Relaxed point defects in Ag2HgGeTe2Se2 (C2)

Each is one defect in a periodic cell, named by the atoms that it adds and removes. Nearby atoms may have rearranged, and its site needn't be the most stable one. Unless it was free, the lattice is the bulk crystal's, which may come from another functional.

One Se vacancy (Ag12Ge6Hg6Se11Te12), relaxed in r2SCAN+rVV10:
47
Lattice="-4.1194 9.1623 -5.5226 4.1194 9.1623 5.5226 5.2597 0 -10.9606" pbc="T T T"
Se 1.724 7.676 -14.496
Ag 2.253 12.871 -12.944
Ag 2.593 6.43 -12.371
Te 0.898 10.597 -11.974
Hg 5.124 8.978 -11.049
Te 2.994 13.555 -10.157
Te 3.186 7.345 -9.872
Ag 1.17 9.426 -9.535
Se -0.784 7.67 -9.06
Se 5.874 10.776 -8.973
Ge 4.543 5.661 -8.217
Ge 3.957 11.986 -8.249
Ge 3.972 18.106 -8.227
Se 2.374 4.684 -7.457
Se 2.078 10.707 -7.484
Ag 0.306 6.304 -7.114
Ag 6.941 9.383 -7.032
Ag 0.126 12.408 -7.019
Te -1.816 10.389 -6.409
Te 4.982 7.464 -6.307
Te 4.804 13.562 -6.314
Hg 2.692 2.79 -5.544
Hg 2.688 8.807 -5.49
Hg 2.53 15.013 -5.501
Te 0.417 7.414 -4.556
Te 0.245 13.593 -4.554
Te 7.109 10.568 -4.536
Ag 5.3 6.371 -3.79
Ag -1.478 9.362 -3.839
Ag 5.144 12.529 -3.734
Se 3.257 4.659 -3.439
Se 3.142 10.758 -3.446
Ge 1.381 17.993 -2.8
Ge 1.354 5.842 -2.662
Ge 1.252 12.014 -2.697
Se -0.618 4.673 -1.932
Se -0.737 10.944 -1.919
Se 6.145 7.851 -1.849
Ag 3.873 9.314 -1.407
Te 2.278 13.656 -0.917
Te 2.125 7.283 -0.601
Hg -0.121 2.48 -0.451
Hg -0.043 15.051 -0.084
Te 4.601 10.558 0.942
Ag 2.578 12.502 1.54
Ag 1.875 5.703 1.756
Se 3.526 7.595 3.297

Ag in place of one Hg atom (Ag13Ge6Hg5Se12Te12, charge +1), loosely relaxed in r2SCAN+rVV10:
48
Lattice="-4.1194 9.1623 -5.5226 4.1194 9.1623 5.5226 5.2597 0 -10.9606" pbc="T T T"
Se 1.718 7.671 -14.52
Ag 2.684 6.3 -12.57
Ag 2.715 12.485 -12.597
Te 0.796 10.537 -11.916
Te 3.041 7.507 -10.127
Te 3.019 13.542 -10.077
Ag 1.141 9.437 -9.439
Se 5.86 4.629 -9.058
Se -0.856 7.746 -9.016
Se 5.836 10.749 -8.917
Ge 4.011 5.894 -8.287
Ge 3.93 11.981 -8.177
Ge 3.967 18.102 -8.244
Se 2.119 4.651 -7.522
Se 2.029 10.742 -7.409
Ag 0.08 6.265 -7.125
Ag 6.779 9.336 -6.965
Ag -0.023 12.352 -7.031
Te -1.954 10.5 -6.357
Te 4.919 7.378 -6.302
Te 4.852 13.597 -6.315
Hg 2.643 2.765 -5.518
Hg 2.645 8.815 -5.517
Hg 2.645 15.147 -5.517
Te 0.386 7.404 -4.644
Te 7.251 10.542 -4.586
Te 0.446 13.614 -4.647
Ag -1.518 9.313 -3.949
Ag 5.277 12.354 -3.902
Ag 5.186 6.241 -3.804
Se 3.25 10.724 -3.57
Se 3.167 4.613 -3.448
Ge 1.368 11.988 -2.804
Ge 1.296 5.891 -2.691
Ge 1.334 18.089 -2.736
Se -0.555 10.783 -2.052
Se 6.134 7.777 -1.967
Se -0.575 4.643 -1.928
Ag 4.129 9.461 -1.514
Te 2.283 13.518 -0.878
Te 2.261 7.496 -0.835
Ag 0.025 2.838 -0.03
Hg 0.017 8.981 -0.029
Hg 0.015 14.947 -0.04
Te 4.508 10.553 0.959
Ag 2.597 6.294 1.618
Ag 2.546 12.458 1.651
Se 3.555 7.7 3.548

Ag in place of one Hg atom (Ag13Ge6Hg5Se12Te12, atomic moments summing to 0.7 μB), relaxed in r2SCAN+rVV10:
48
Lattice="-4.1194 9.1623 -5.5226 4.1194 9.1623 5.5226 5.2597 0 -10.9606" pbc="T T T"
Se 1.716 7.681 -14.517
Ag 2.726 6.32 -12.577
Ag 2.724 12.531 -12.569
Te 0.792 10.536 -11.937
Te 3.013 7.472 -10.09
Te 3.004 13.551 -10.044
Ag 1.125 9.468 -9.445
Se 5.844 4.618 -9.056
Se -0.864 7.736 -9.054
Se 5.863 10.769 -8.985
Ge 3.991 5.852 -8.26
Ge 3.947 11.948 -8.191
Ge 3.94 18.076 -8.239
Se 2.093 4.631 -7.475
Se 2.056 10.732 -7.405
Ag 0.115 6.339 -7.122
Ag 0.017 12.391 -7.056
Ag 6.832 9.381 -7.032
Te 4.926 7.421 -6.352
Te -1.911 10.509 -6.385
Te 4.883 13.576 -6.354
Hg 2.641 2.718 -5.483
Hg 2.647 8.781 -5.481
Hg 2.64 15.023 -5.483
Te 0.361 7.425 -4.612
Te 7.197 10.506 -4.581
Te 0.399 13.574 -4.606
Ag -1.542 9.388 -3.934
Ag 5.272 12.391 -3.907
Ag 5.173 6.328 -3.84
Se 3.23 10.735 -3.561
Se 3.19 4.628 -3.49
Ge 1.338 11.946 -2.773
Ge 1.293 5.853 -2.705
Ge 1.346 18.08 -2.727
Se -0.576 10.767 -1.974
Se -0.557 4.615 -1.907
Se 6.149 7.733 -1.913
Ag 4.17 9.473 -1.526
Te 2.275 7.477 -0.878
Te 2.288 13.552 -0.925
Ag 0.013 2.766 0.004
Hg 0.016 8.88 0.003
Hg 0.016 14.917 -0.001
Te 4.493 10.536 0.968
Ag 2.562 6.326 1.609
Ag 2.562 12.534 1.602
Se 3.574 7.678 3.553

Te in place of one Se atom (Ag12Ge6Hg6Se11Te13, charge +2), loosely relaxed in r2SCAN+rVV10:
48
Lattice="-4.1194 9.1623 -5.5226 4.1194 9.1623 5.5226 5.2597 0 -10.9606" pbc="T T T"
Se 1.689 7.665 -14.478
Ag 2.62 6.241 -12.553
Ag 2.771 12.396 -12.384
Te 0.725 10.556 -11.886
Te 3.027 7.518 -10.165
Te 2.998 13.612 -9.973
Ag 1.15 9.436 -9.431
Se -0.869 7.747 -9.087
Te 5.99 4.565 -9.018
Se 5.881 10.829 -8.972
Ge 3.902 5.939 -8.25
Ge 3.93 11.95 -8.178
Ge 3.932 18.065 -8.2
Se 2.033 4.662 -7.513
Se 2.052 10.705 -7.395
Ag 0.118 6.4 -7.139
Ag 6.786 9.308 -7.109
Ag 0.028 12.366 -7.136
Te -1.812 10.416 -6.406
Te 4.87 7.438 -6.331
Te 4.853 13.521 -6.285
Hg 2.575 2.805 -5.495
Hg 2.566 8.753 -5.458
Hg 2.639 15.06 -5.509
Te 0.447 13.507 -4.679
Te 0.302 7.385 -4.58
Te 7.123 10.412 -4.606
Ag -1.595 9.341 -3.889
Ag 5.242 12.311 -3.86
Ag 5.147 6.368 -3.813
Se 3.178 4.66 -3.483
Se 3.211 10.69 -3.549
Ge 1.353 11.956 -2.755
Ge 1.336 18.088 -2.79
Ge 1.29 5.864 -2.686
Se -0.551 10.737 -1.996
Se -0.589 4.621 -1.905
Se 6.106 7.77 -1.884
Ag 4.1 9.467 -1.485
Te 2.288 13.607 -0.956
Te 2.247 7.494 -0.826
Hg 0.022 2.614 -0.055
Hg 0.035 8.987 0.047
Hg 0.011 14.905 -0.008
Te 4.45 10.591 0.973
Ag 2.787 6.317 1.573
Ag 2.544 12.613 1.561
Se 3.593 7.705 3.556

Te in place of one Se atom (Ag12Ge6Hg6Se11Te13, charge +1, atomic moments summing to 0.7 μB), relaxed in r2SCAN+rVV10:
48
Lattice="-4.1194 9.1623 -5.5226 4.1194 9.1623 5.5226 5.2597 0 -10.9606" pbc="T T T"
Se 1.708 7.715 -14.552
Ag 2.695 6.353 -12.607
Ag 2.817 12.35 -12.466
Te 0.711 10.534 -11.928
Hg 5.255 2.653 -10.883
Hg 5.278 8.773 -10.862
Hg 5.238 14.842 -10.866
Te 2.943 7.46 -10.09
Te 2.942 13.524 -10.006
Ag 1.115 9.504 -9.43
Se -0.902 7.759 -9.077
Te 5.989 4.664 -8.995
Se 5.836 10.791 -9.012
Ge 3.85 5.888 -8.172
Ge 3.923 11.934 -8.166
Ge 3.915 18.027 -8.206
Se 1.994 4.621 -7.405
Se 2.058 10.693 -7.368
Ag 0.097 12.425 -7.2
Ag 0.065 6.379 -7.146
Ag 6.838 9.348 -7.135
Te -1.865 10.527 -6.462
Te 4.835 7.507 -6.364
Te 4.883 13.586 -6.374
Hg 2.557 2.666 -5.43
Hg 2.642 14.966 -5.423
Hg 2.577 8.772 -5.327
Te 0.376 13.505 -4.672
Te 0.291 7.371 -4.588
Te 7.079 10.413 -4.596
Ag -1.545 9.43 -3.997
Ag 5.177 6.394 -3.895
Ag 5.298 12.463 -3.921
Se 3.183 4.664 -3.557
Se 3.23 10.796 -3.563
Ge 1.285 5.819 -2.709
Ge 1.306 11.939 -2.745
Ge 1.292 18.064 -2.741
Se -0.529 10.647 -1.966
Se -0.594 4.616 -1.902
Se 6.132 7.691 -1.884
Ag 4.236 9.524 -1.568
Te 2.274 7.532 -0.979
Te 2.241 13.588 -0.94
Te 4.392 10.513 0.976
Ag 2.789 6.479 1.475
Ag 2.518 12.585 1.58
Se 3.571 7.649 3.609

Te in place of one Se atom (Ag24Ge12Hg12Se23Te25), relaxed in r2SCAN+rVV10:
96
Lattice="-1.4895 9.1623 -11.0029 13.4984 -6.1082 0.0846 -8.2388 -6.1082 -11.0452" pbc="T T T"
Te -5.237 1.316 -21.151
Te 1.497 -1.77 -21.133
Ag -0.347 0.202 -20.426
Se -9.157 1.615 -20.073
Se -2.386 -1.445 -20.031
Ge -4.314 -0.256 -19.27
Ge 2.412 -3.308 -19.22
Se -6.115 4.528 -18.494
Se 0.5 1.572 -18.419
Ag -8.122 0.214 -18.174
Ag -1.416 -2.867 -18.111
Te -3.347 1.32 -17.411
Te 3.334 -1.724 -17.345
Hg 1.118 -0.309 -16.403
Hg -5.555 2.682 -16.392
Te 5.622 -4.793 -15.592
Te -1.139 -1.752 -15.619
Te -1.148 4.397 -15.617
Te 5.627 1.334 -15.538
Ag 3.734 -2.859 -14.879
Ag -3.018 0.208 -14.924
Se -5.04 -1.444 -14.558
Se -5.036 4.689 -14.57
Se 1.721 -4.522 -14.483
Se 1.708 1.614 -14.514
Ge -6.963 -0.254 -13.785
Ge -0.199 -3.314 -13.735
Ge 6.542 -0.249 -13.67
Ge -0.209 2.817 -13.749
Se -2.06 -4.559 -12.955
Se -2.06 1.563 -12.958
Se -2.051 7.657 -12.964
Se 4.7 -7.624 -12.905
Se 4.687 -1.508 -12.903
Se 4.698 4.59 -12.919
Ag -3.96 3.343 -12.651
Ag 2.723 -5.942 -12.566
Ag -4.048 -2.867 -12.649
Ag 2.747 0.233 -12.601
Te -5.995 -4.768 -11.96
Te 7.514 -4.663 -11.951
Te 0.751 -7.825 -11.889
Te 0.78 -1.684 -11.93
Te 0.75 4.409 -11.9
Te 7.513 1.337 -11.829
Hg -1.466 -6.436 -10.922
Hg 5.273 -3.413 -10.857
Hg -1.432 -0.322 -10.923
Hg 5.295 2.731 -10.862
Hg -1.469 5.786 -10.915
Hg 5.301 -9.529 -10.823
Te -3.725 -1.727 -10.176
Te 2.961 -4.768 -10.092
Te 3.002 1.329 -10.102
Te 9.737 -1.714 -10.047
Ag -5.657 -5.887 -9.494
Ag 7.995 -5.737 -9.518
Ag 1.079 -2.783 -9.446
Ag 1.11 3.283 -9.426
Ag 7.823 0.218 -9.346
Se -0.905 -4.484 -9.048
Se 5.825 -1.461 -8.977
Se -0.908 1.623 -9.04
Te 5.991 -7.55 -8.923
Ge -2.83 -3.302 -8.275
Ge -2.82 2.822 -8.256
Ge 3.839 -6.314 -8.166
Ge 3.909 -0.253 -8.216
Se 8.833 -4.55 -7.397
Se 2.04 -1.485 -7.44
Se 8.806 1.546 -7.374
Se 2.07 4.603 -7.437
Ag 0.018 -5.879 -7.095
Ag 6.84 -2.879 -7.068
Ag 0.083 0.232 -7.109
Ag 6.905 -9.127 -6.921
Te 4.822 -4.703 -6.352
Te -1.872 -1.688 -6.443
Te 4.867 1.349 -6.375
Te 11.649 -1.683 -6.343
Hg 2.615 -3.328 -5.355
Hg 2.648 2.723 -5.391
Hg 9.403 -6.45 -5.348
Hg 9.419 -0.337 -5.336
Te 7.123 -1.74 -4.584
Te 0.352 1.337 -4.619
Ag -1.547 -2.788 -3.962
Ag 5.194 -5.865 -3.913
Ag 11.955 -2.796 -3.863
Ag 5.243 0.224 -3.909
Se 9.961 -4.49 -3.477
Se 3.223 -1.433 -3.49
Ge 1.286 -0.247 -2.751
Ge 8.037 -3.309 -2.694
Ag 10.937 -5.944 -1.59
Ag 4.211 -2.88 -1.585

Te in place of one Ag atom (Ag11Ge6Hg6Se12Te13, charge -1), loosely relaxed in r2SCAN+rVV10:
48
Lattice="-4.1194 9.1623 -5.5226 4.1194 9.1623 5.5226 5.2597 0 -10.9606" pbc="T T T"
Se 1.646 7.731 -14.632
Ag 2.765 6.383 -12.712
Ag 2.172 12.191 -12.717
Te 0.28 10.477 -11.777
Te 3.166 7.589 -10.26
Te 3.083 13.352 -10.315
Ag 1.19 9.35 -9.424
Se -0.926 7.683 -9.175
Se 5.78 4.677 -9.079
Se 5.924 10.743 -8.829
Ge 3.91 5.937 -8.347
Ge 3.932 11.931 -8.267
Ge 3.861 17.998 -8.251
Se 1.973 4.764 -7.608
Se 2 10.801 -7.451
Ag 0.308 6.774 -7.067
Ag -0.344 12.188 -7.021
Ag 6.818 9.238 -6.915
Te 4.857 13.667 -6.534
Te 4.826 7.385 -6.353
Te -1.838 10.04 -6.213
Hg 2.095 2.771 -5.632
Hg 2.517 8.775 -5.639
Hg 2.566 14.918 -5.538
Te 7.218 10.536 -4.566
Te 0.397 13.435 -4.63
Te 0.319 7.534 -4.44
Ag 5.312 12.531 -4.107
Ag 5.254 6.013 -3.985
Se 3.417 10.738 -3.654
Se 3.159 4.411 -3.599
Ge 1.349 5.745 -2.835
Ge 1.72 12.127 -2.766
Ge 1.307 18.038 -2.803
Te -1.632 10.006 -2.659
Se 6.067 7.583 -2.075
Se -0.526 4.578 -1.946
Ag 4.291 9.484 -1.579
Se 0.226 11.105 -1.26
Te 2.516 7.262 -1.029
Te 2.527 13.852 -0.932
Hg 0.196 2.617 -0.047
Hg 0.048 14.906 -0.035
Hg 0.462 8.634 0.22
Te 4.15 10.404 0.995
Ag 2.597 6.253 1.53
Ag 2.406 12.668 1.518
Se 3.547 7.595 3.494

Te in place of one Ag atom (Ag11Ge6Hg6Se12Te13, atomic moments summing to 0.7 μB), relaxed in r2SCAN+rVV10:
48
Lattice="-4.1194 9.1623 -5.5226 4.1194 9.1623 5.5226 5.2597 0 -10.9606" pbc="T T T"
Se 1.625 7.68 -14.702
Ag 2.72 6.366 -12.743
Ag 2.28 12.201 -12.592
Te 0.473 10.335 -11.755
Te 3.147 7.456 -10.217
Te 3.079 13.436 -10.247
Ag 1.217 9.216 -9.299
Se -0.944 7.631 -9.205
Se 5.786 4.587 -9.043
Se 5.941 10.735 -8.869
Ge 3.94 5.878 -8.285
Ge 3.95 11.917 -8.271
Ge 3.883 17.985 -8.299
Se 1.966 4.791 -7.515
Se 2.002 10.815 -7.452
Ag -0.342 12.217 -7.06
Ag 0.197 6.774 -7.033
Ag 6.797 9.311 -6.874
Te 4.876 13.623 -6.51
Te 4.822 7.422 -6.357
Te -1.827 10.056 -6.302
Hg 2.379 2.797 -5.663
Hg 2.511 8.81 -5.6
Hg 2.553 14.889 -5.639
Te 0.362 13.484 -4.676
Te 7.207 10.589 -4.525
Te 0.274 7.588 -4.418
Ag 5.24 6.116 -3.966
Ag 5.282 12.584 -4.019
Se 3.375 10.781 -3.665
Se 3.164 4.516 -3.58
Ge 1.317 18.042 -2.871
Ge 1.327 5.801 -2.793
Ge 1.639 12.145 -2.828
Te -1.683 9.849 -2.672
Se 6.074 7.644 -2.05
Se -0.538 4.596 -1.943
Ag 4.216 9.497 -1.606
Se 0.157 11.046 -1.346
Te 2.473 7.321 -0.975
Te 2.486 13.787 -0.95
Hg 0.019 14.904 -0.201
Hg 0.184 2.584 -0.12
Hg 0.41 8.585 0.352
Te 4.34 10.51 0.917
Ag 2.485 12.613 1.515
Ag 2.531 6.235 1.561
Se 3.517 7.67 3.444
